Relaxed structures: CaMg2P2O8

Films of CaMg2P2O8 with (10-11) faces were cut to different thicknesses. Each has the bulk's composition, and bare surfaces. Indices refer to the conventional cell of the ordered crystal (P-3). The in-plane lattice was held at the bulk's, and all atoms relaxed.

CaMg2P2O8 (P-3), relaxed in HSE06:
{"group": "P-3", "cell": {"a": 5.157, "c": 7.606}, "sites": [["Ca", "1a", 0, 0, 0], ["Mg", "2d", "1/3", "2/3", 0.2969], ["O", "2d", "1/3", "2/3", 0.545], ["O", "6g", 0.0416, 0.3958, 0.8123], ["P", "2d", "1/3", "2/3", 0.7429]]}

The (10-11) surface of CaMg2P2O8 (P-3), 3.8 Å film, relaxed in HSE06:
13
Lattice="5.1572 0 0 -2.5786 8.8173 0 0 0 16.2541" pbc="T T F"
O -0.785 5.76 7.102
O 1.845 7.639 7.273
O 1.393 0.353 7.472
O 0.811 3.68 7.551
Mg -0.029 7.463 7.924
Ca 2.579 2.261 8.127
P -0.121 4.749 8.091
P -2.458 8.59 8.163
Mg 2.608 5.875 8.33
O 4.346 0.841 8.703
O 3.764 4.168 8.782
O 0.734 5.699 8.982
O -1.794 7.578 9.152

The (10-11) surface of CaMg2P2O8 (P-3), 3.8 Å film, relaxed in PBEsol:
13
Lattice="5.1489 0 0 -2.5744 8.8063 0 0 0 16.2541" pbc="T T F"
O -0.77 5.77 7.102
O 1.846 7.592 7.227
O 1.368 0.386 7.482
O 0.895 3.727 7.566
Mg -0.02 7.485 7.972
Ca 2.574 2.258 8.127
P -0.097 4.765 8.106
P -2.478 8.557 8.148
Mg 2.595 5.837 8.282
O 4.254 0.789 8.688
O 3.78 4.13 8.772
O 0.729 5.73 9.027
O -1.805 7.552 9.153

The (10-11) surface of CaMg2P2O8 (P-3), 3.8 Å film, relaxed in r2SCAN:
13
Lattice="5.1519 0 0 -2.5759 8.7912 0 0 0 16.2541" pbc="T T F"
O -0.78 5.751 7.105
O 1.846 7.596 7.251
O 1.383 0.36 7.466
O 0.84 3.691 7.563
Mg -0.023 7.455 7.948
Ca 2.576 2.254 8.127
P -0.114 4.747 8.103
P -2.462 8.552 8.151
Mg 2.599 5.844 8.306
O 4.312 0.817 8.691
O 3.769 4.148 8.788
O 0.73 5.703 9.003
O -1.796 7.548 9.149

The (10-11) surface of CaMg2P2O8 (P-3), 7.7 Å film, relaxed in HSE06:
26
Lattice="5.1572 0 0 -2.5786 8.8173 0 0 0 20.0993" pbc="T T F"
O 3.956 0.208 6.894
O -0.179 5.611 7.255
Mg 0.165 7.462 7.294
O 0.658 3.235 7.676
O -1.303 8.732 7.705
P 2.353 8.68 8.031
P -0.115 4.414 8.214
Ca 2.537 2.004 8.258
O 1.945 7.228 8.39
O 3.565 4.056 8.553
O 4.593 0.822 9.174
Mg 2.401 5.51 9.209
O 0.57 4.891 9.542
O 2.008 1.89 10.557
Mg 0.177 1.272 10.89
O 3.143 5.96 10.926
O 4.171 2.726 11.547
O -1.945 8.371 11.71
Ca 0.042 4.778 11.842
P 2.694 2.367 11.885
P 2.804 6.919 12.069
O 1.921 3.546 12.423
O 1.303 6.867 12.394
O 2.757 1.171 12.844
Mg -0.165 8.137 12.806
O -1.377 6.574 13.206

The (10-11) surface of CaMg2P2O8 (P-3), 7.7 Å film, relaxed in PBEsol:
26
Lattice="5.1489 0 0 -2.5744 8.8063 0 0 0 20.0993" pbc="T T F"
O 3.919 0.216 6.902
O -0.2 5.58 7.254
Mg 0.146 7.438 7.317
O 0.679 3.202 7.686
O -1.308 8.729 7.722
P 2.329 8.672 8.047
P -0.116 4.38 8.225
Ca 2.533 1.971 8.264
O 1.924 7.205 8.399
O 3.55 4 8.56
O 4.553 0.83 9.196
Mg 2.399 5.474 9.199
O 0.562 4.876 9.563
O 2.012 1.898 10.536
Mg 0.175 1.299 10.9
O 3.17 5.944 10.903
O 4.174 2.773 11.539
O -1.924 8.375 11.7
Ca 0.041 4.802 11.835
P 2.691 2.393 11.874
P 2.82 6.907 12.052
O 1.896 3.571 12.414
O 1.308 6.851 12.377
O 2.774 1.193 12.846
Mg -0.146 8.142 12.783
O -1.345 6.557 13.197

The (10-11) surface of CaMg2P2O8 (P-3), 7.7 Å film, relaxed in r2SCAN:
26
Lattice="5.1519 0 0 -2.5759 8.7912 0 0 0 20.0993" pbc="T T F"
O 3.938 0.202 6.905
O -0.191 5.569 7.264
Mg 0.153 7.422 7.31
O 0.645 3.189 7.687
O -1.311 8.694 7.723
P 2.336 8.647 8.048
P -0.124 4.372 8.228
Ca 2.536 1.971 8.252
O 1.924 7.192 8.407
O 3.548 4.014 8.567
O 4.569 0.817 9.19
Mg 2.392 5.471 9.213
O 0.564 4.854 9.556
O 2.012 1.908 10.543
Mg 0.184 1.291 10.886
O 3.159 5.945 10.909
O 4.18 2.747 11.532
O -1.924 8.361 11.693
Ca 0.04 4.79 11.847
P 2.7 2.389 11.871
P 2.816 6.906 12.052
O 1.93 3.573 12.412
O 1.311 6.859 12.376
O 2.767 1.192 12.836
Mg -0.153 8.131 12.789
O -1.362 6.559 13.194

The (10-11) surface of CaMg2P2O8 (P-3), 11.5 Å film, relaxed in HSE06:
39
Lattice="5.1572 0 0 -2.5786 8.8173 0 0 0 23.9445" pbc="T T F"
O 1.293 8.438 6.818
O 1.136 0.398 7.236
Mg -0.378 7.529 7.222
O 0.068 5.716 7.376
O 0.669 3.314 7.793
P 2.405 8.645 7.827
Ca 2.533 2.195 8.19
P 0 4.546 8.348
O 2.916 7.294 8.407
O 3.666 4.236 8.687
O 4.41 0.761 8.91
Mg 2.553 5.67 9.446
O 0.707 4.995 9.677
O 1.771 1.99 10.429
Mg 0.025 1.099 10.648
O 3.194 5.808 11.333
O 4.042 2.51 11.393
O 2.599 8.226 11.469
P 2.587 2.129 11.738
Ca 0 4.521 11.972
P 2.57 6.913 12.207
O 2.558 0.817 12.475
O 1.963 3.235 12.612
O 1.115 6.532 12.552
Mg -0.025 7.943 13.297
O -1.771 7.052 13.515
O -0.707 4.048 14.268
Mg 2.604 3.373 14.498
O 0.747 8.281 15.034
O 1.491 4.807 15.258
O 2.241 1.748 15.537
P 0 4.496 15.597
Ca 2.624 6.847 15.754
P 2.752 0.397 16.117
O -0.669 5.728 16.152
O -0.068 3.326 16.568
Mg 0.378 1.513 16.723
O -1.136 8.645 16.709
O 3.864 0.605 17.127

The (10-11) surface of CaMg2P2O8 (P-3), 11.5 Å film, relaxed in PBEsol:
39
Lattice="5.1489 0 0 -2.5744 8.8063 0 0 0 23.9445" pbc="T T F"
O 1.309 8.431 6.796
O 1.159 0.426 7.255
Mg -0.361 7.526 7.26
O 0.11 5.708 7.394
O 0.668 3.28 7.816
P 2.41 8.645 7.83
Ca 2.54 2.195 8.197
P 0.003 4.528 8.368
O 2.936 7.286 8.415
O 3.642 4.225 8.683
O 4.378 0.763 8.92
Mg 2.54 5.663 9.457
O 0.696 4.975 9.719
O 1.778 1.997 10.402
Mg 0.034 1.102 10.649
O 3.201 5.777 11.344
O 4.053 2.526 11.391
O 2.598 8.21 11.47
P 2.586 2.141 11.728
Ca 0 4.515 11.972
P 2.562 6.89 12.216
O 2.551 0.821 12.474
O 1.948 3.254 12.601
O 1.095 6.505 12.553
Mg -0.034 7.929 13.295
O -1.778 7.034 13.542
O -0.696 4.056 14.226
Mg 2.609 3.368 14.488
O 0.771 8.268 15.024
O 1.507 4.806 15.261
O 2.213 1.745 15.53
P -0.003 4.503 15.576
Ca 2.609 6.836 15.748
P 2.739 0.386 16.115
O -0.668 5.751 16.129
O -0.11 3.323 16.55
Mg 0.361 1.505 16.685
O -1.159 8.605 16.69
O 3.84 0.6 17.149

The (10-11) surface of CaMg2P2O8 (P-3), 11.5 Å film, relaxed in r2SCAN:
39
Lattice="5.1519 0 0 -2.5759 8.7912 0 0 0 23.9445" pbc="T T F"
O 1.268 8.423 6.835
O 1.121 0.399 7.249
Mg -0.395 7.496 7.25
O 0.079 5.686 7.393
O 0.65 3.271 7.812
P 2.387 8.619 7.844
Ca 2.538 2.17 8.18
P -0.01 4.513 8.365
O 2.901 7.258 8.413
O 3.643 4.212 8.693
O 4.392 0.753 8.938
Mg 2.535 5.639 9.462
O 0.693 4.96 9.701
O 1.778 1.998 10.413
Mg 0.04 1.101 10.658
O 3.189 5.775 11.341
O 4.05 2.508 11.397
O 2.607 8.199 11.477
P 2.588 2.132 11.729
Ca 0 4.508 11.972
P 2.564 6.883 12.215
O 2.545 0.816 12.468
O 1.102 6.508 12.548
O 1.962 3.241 12.604
Mg -0.04 7.915 13.287
O -1.778 7.017 13.531
O -0.693 4.055 14.244
Mg 2.617 3.376 14.483
O 0.76 8.263 15.007
O 1.509 4.803 15.252
O 2.251 1.758 15.531
P 0.01 4.503 15.58
Ca 2.614 6.845 15.765
P 2.765 0.397 16.101
O -0.65 5.744 16.133
O -0.079 3.329 16.551
Mg 0.395 1.519 16.695
O -1.121 8.616 16.696
O 3.884 0.592 17.109
